Relaxed structures: Y4As2S3

In Y4As2S3, every S atom was replaced by O, Se or Te. Each began in the structure of Y4As2S3, and the atoms and the lattice relaxed within its symmetry.

Y4As2O3 (P-6m2), unstable to distortion according to a learned potential, relaxed in PBEsol (GPAW):
{"group": "P-6m2", "cell": {"a": 7.14, "c": 3.765}, "sites": [["As", "1a", 0, 0, 0], ["As", "1c", "1/3", "2/3", 0], ["O", "3k", 0.4053, 0.2026, 0.5], ["Y", "1e", "2/3", "1/3", 0], ["Y", "3k", 0.1596, 0.3191, 0.5]]}

Y4As2O3 (P-6m2), unstable to distortion according to a learned potential, relaxed in LDA (VASP):
{"group": "P-6m2", "cell": {"a": 7.091, "c": 3.728}, "sites": [["As", "1a", 0, 0, 0], ["As", "1c", "1/3", "2/3", 0], ["O", "3k", 0.4057, 0.2029, 0.5], ["Y", "1e", "2/3", "1/3", 0], ["Y", "3k", 0.1599, 0.3198, 0.5]]}

Y4As2Se3 (P-6m2), relaxed in r2SCAN (VASP):
{"group": "P-6m2", "cell": {"a": 8.555, "c": 3.949}, "sites": [["As", "1a", 0, 0, 0], ["As", "1c", "1/3", "2/3", 0], ["Se", "3k", 0.4011, 0.2006, 0.5], ["Y", "1e", "2/3", "1/3", 0], ["Y", "3k", 0.1622, 0.3244, 0.5]]}

Y4As2Se3 (P-6m2), relaxed in LDA (VASP):
{"group": "P-6m2", "cell": {"a": 8.408, "c": 3.826}, "sites": [["As", "1a", 0, 0, 0], ["As", "1c", "1/3", "2/3", 0], ["Se", "3k", 0.3981, 0.1991, 0.5], ["Y", "1e", "2/3", "1/3", 0], ["Y", "3k", 0.1651, 0.3303, 0.5]]}

Y4As2Te3 (P-6m2), unstable to distortion according to a learned potential, relaxed in r2SCAN (VASP):
{"group": "P-6m2", "cell": {"a": 9.071, "c": 4.032}, "sites": [["As", "1a", 0, 0, 0], ["As", "1c", "1/3", "2/3", 0], ["Te", "3k", 0.392, 0.196, 0.5], ["Y", "1e", "2/3", "1/3", 0], ["Y", "3k", 0.1709, 0.3418, 0.5]]}

Y4As2Te3 (P-6m2), unstable to distortion according to a learned potential, relaxed in LDA (VASP):
{"group": "P-6m2", "cell": {"a": 8.892, "c": 3.874}, "sites": [["As", "1a", 0, 0, 0], ["As", "1c", "1/3", "2/3", 0], ["Te", "3k", 0.3852, 0.1926, 0.5], ["Y", "1e", "2/3", "1/3", 0], ["Y", "3k", 0.1781, 0.3563, 0.5]]}

Y4As2Se3 (P-6m2), held on the lattice of Y4As2S3, relaxed in r2SCAN (VASP):
{"group": "P-6m2", "cell": {"a": 8.261, "c": 3.898}, "sites": [["As", "1a", 0, 0, 0], ["As", "1c", "1/3", "2/3", 0], ["Se", "3k", 0.4008, 0.2004, 0.5], ["Y", "1e", "2/3", "1/3", 0], ["Y", "3k", 0.1661, 0.3323, 0.5]]}

Y4As2Se3 (P-6m2), held on the lattice of Y4As2S3, relaxed in PBEsol (GPAW):
{"group": "P-6m2", "cell": {"a": 8.175, "c": 3.821}, "sites": [["As", "1a", 0, 0, 0], ["As", "1c", "1/3", "2/3", 0], ["Se", "3k", 0.3982, 0.1991, 0.5], ["Y", "1e", "2/3", "1/3", 0], ["Y", "3k", 0.1688, 0.3376, 0.5]]}

Y4As2Se3 (P-6m2), held on the lattice of Y4As2S3, relaxed in LDA (VASP):
{"group": "P-6m2", "cell": {"a": 8.118, "c": 3.789}, "sites": [["As", "1a", 0, 0, 0], ["As", "1c", "1/3", "2/3", 0], ["Se", "3k", 0.3975, 0.1988, 0.5], ["Y", "1e", "2/3", "1/3", 0], ["Y", "3k", 0.1697, 0.3394, 0.5]]}
